Relaxed crystal structures

Na4Ni2Si19 (P4232), relaxed in HSE06:
{"group": "P4_232", "cell": {"a": 9.627}, "sites": [["Na", "2a", 0, 0, 0], ["Na", "6f", 0.25, 0.5, 0], ["Ni", "4b", 0.25, 0.25, 0.25], ["Si", "6e", 0.25, 0, 0.5], ["Si", "8g", 0.8219, 0.8219, 0.8219], ["Si", "24m", 0.0314, 0.295, 0.1237]]}

Na2NiSi11 (P42/mmc), relaxed in HSE06:
{"group": "P4_2/mmc", "cell": {"a": 10.197, "c": 10.221}, "sites": [["Na", "2c", 0, 0.5, 0], ["Na", "2f", 0.5, 0.5, 0.25], ["Na", "4j", 0.2625, 0, 0], ["Ni", "2e", 0, 0, 0.25], ["Ni", "2a", 0, 0, 0], ["Si", "4k", 0.2476, 0.5, 0.5], ["Si", "16r", 0.1834, 0.3139, 0.1826], ["Si", "8o", 0, 0.1864, 0.1201], ["Si", "8p", 0.5, 0.1186, 0.196], ["Si", "8q", 0.3093, 0.3822, 0]]}

Na2NiSi11 (P42/mmc), no spin, relaxed in HSE06:
{"group": "P4_2/mmc", "cell": {"a": 10.175, "c": 10.219}, "sites": [["Na", "2c", 0, 0.5, 0], ["Na", "2f", 0.5, 0.5, 0.25], ["Na", "4j", 0.2112, 0, 0], ["Ni", "2e", 0, 0, 0.25], ["Ni", "2d", 0, 0.5, 0.5], ["Si", "4k", 0.2466, 0.5, 0.5], ["Si", "16r", 0.1817, 0.3122, 0.1819], ["Si", "8o", 0, 0.1815, 0.1175], ["Si", "8p", 0.5, 0.1198, 0.196], ["Si", "8q", 0.3073, 0.3812, 0]]}

Na3Ni2Al3Si14 (R-3m), relaxed in HSE06:
{"group": "R-3m", "cell": {"a": 10.481, "c": 26.484}, "sites": [["Na", "3a", 0, 0, 0], ["Na", "9d", 0.5, 0, 0.5], ["Na", "6c", 0, 0, 0.3756], ["Ni", "3b", 0, 0, 0.5], ["Ni", "9e", 0.5, 0, 0], ["Al", "18h", 0.1266, 0.8734, 0.2426], ["Si", "6c", 0, 0, 0.1225], ["Si", "6c", 0, 0, 0.2113], ["Si", "18h", 0.1255, 0.8745, 0.0919], ["Si", "18h", 0.2023, 0.7977, 0.1653], ["Si", "36i", 0.9516, 0.6758, 0.0412]]}

Na6Ni3Si34 (R-3m), no spin, relaxed in HSE06:
{"group": "R-3m", "cell": {"a": 10.42, "c": 25.329}, "sites": [["Na", "3a", 0, 0, 0], ["Na", "9d", 0.5, 0, 0.5], ["Na", "6c", 0, 0, 0.3674], ["Ni", "9e", 0.5, 0, 0], ["Si", "18h", 0.126, 0.874, 0.2445], ["Si", "6c", 0, 0, 0.125], ["Si", "6c", 0, 0, 0.2185], ["Si", "18h", 0.1248, 0.8752, 0.0939], ["Si", "18h", 0.2034, 0.7966, 0.1683], ["Si", "36i", 0.9501, 0.6716, 0.0432]]}

Na6Ni3Si46 (Pm-3), relaxed in HSE06:
{"group": "Pm-3", "cell": {"a": 10.213}, "sites": [["Na", "6g", 0.2744, 0.5, 0], ["Ni", "3d", 0.5, 0, 0], ["Si", "6f", 0.2467, 0, 0.5], ["Si", "8i", 0.1846, 0.1846, 0.1846], ["Si", "8i", 0.316, 0.316, 0.316], ["Si", "12j", 0, 0.3051, 0.1193], ["Si", "12k", 0.5, 0.3816, 0.1931]]}

Na2NiSi17 (Imma), relaxed in HSE06:
{"group": "Imma", "cell": {"a": 10.332, "b": 10.416, "c": 14.681}, "sites": [["Na", "4c", 0.25, 0.25, 0.25], ["Na", "4e", 0, 0.25, 0.6054], ["Ni", "4b", 0, 0, 0.5], ["Si", "4e", 0, 0.25, 0.124], ["Si", "8h", 0, 0.4364, 0.2176], ["Si", "8i", 0.1862, 0.25, 0.0318], ["Si", "8h", 0, 0.3648, 0.3708], ["Si", "8i", 0.1152, 0.25, 0.8796], ["Si", "16j", 0.1878, 0.5556, 0.183], ["Si", "16j", 0.3013, 0.4391, 0.0681]]}

K6Ni3Si46 (Pm-3), no spin, relaxed in HSE06:
{"group": "Pm-3", "cell": {"a": 10.274}, "sites": [["K", "6g", 0.2784, 0.5, 0], ["Ni", "3d", 0.5, 0, 0], ["Si", "6f", 0.2464, 0, 0.5], ["Si", "8i", 0.1841, 0.1841, 0.1841], ["Si", "8i", 0.3153, 0.3153, 0.3153], ["Si", "12j", 0, 0.3051, 0.1199], ["Si", "12k", 0.5, 0.3801, 0.1963]]}

Na4Ni2Si23 (P42/mmc), relaxed in HSE06:
{"group": "P4_2/mmc", "cell": {"a": 10.274, "c": 10.166}, "sites": [["Na", "2c", 0, 0.5, 0], ["Na", "2f", 0.5, 0.5, 0.25], ["Na", "4j", 0.2493, 0, 0], ["Ni", "2a", 0, 0, 0], ["Ni", "2d", 0, 0.5, 0.5], ["Si", "2e", 0, 0, 0.25], ["Si", "4k", 0.2447, 0.5, 0.5], ["Si", "16r", 0.1858, 0.3153, 0.1827], ["Si", "8o", 0, 0.1946, 0.1195], ["Si", "8p", 0.5, 0.1188, 0.1952], ["Si", "8q", 0.3087, 0.3813, 0]]}

Na2Li2Ni2Si17 (I41/amd), no spin, relaxed in HSE06:
{"group": "I4_1/amd", "origin": 2, "cell": {"a": 10.368, "c": 14.836}, "sites": [["Na", "8c", 0, 0, 0], ["Li", "8e", 0, 0.25, 0.4652], ["Ni", "8d", 0, 0, 0.5], ["Si", "4a", 0, 0.75, 0.125], ["Si", "16h", 0, 0.9387, 0.2174], ["Si", "16h", 0, 0.8669, 0.3686], ["Si", "32i", 0.1899, 0.0542, 0.182]]}

Na6Ni3Si34 (R-3m), relaxed in HSE06:
{"group": "R-3m", "cell": {"a": 10.418, "c": 25.301}, "sites": [["Na", "3a", 0, 0, 0], ["Na", "9d", 0.5, 0, 0.5], ["Na", "6c", 0, 0, 0.3641], ["Ni", "9e", 0.5, 0, 0], ["Si", "18h", 0.126, 0.874, 0.2446], ["Si", "6c", 0, 0, 0.1249], ["Si", "6c", 0, 0, 0.2187], ["Si", "18h", 0.125, 0.875, 0.0936], ["Si", "18h", 0.2033, 0.7967, 0.168], ["Si", "36i", 0.9499, 0.6712, 0.0431]]}

Li2NiSi2 (I41/amd), relaxed in HSE06:
{"group": "I4_1/amd", "origin": 2, "cell": {"a": 7.644, "c": 11.065}, "sites": [["Li", "16g", 0.7051, 0.9551, 0.875], ["Ni", "8c", 0, 0, 0], ["Si", "16h", 0, 0.9155, 0.2081]]}

GeSi15C16 (I-43m), relaxed in HSE06:
{"group": "I-43m", "cell": {"a": 8.724}, "sites": [["Ge", "2a", 0, 0, 0], ["Si", "6b", 0, 0.5, 0.5], ["Si", "24g", 0.251, 0.251, 0.0005], ["C", "8c", 0.1294, 0.1294, 0.1294], ["C", "24g", 0.3756, 0.3756, 0.1252]]}
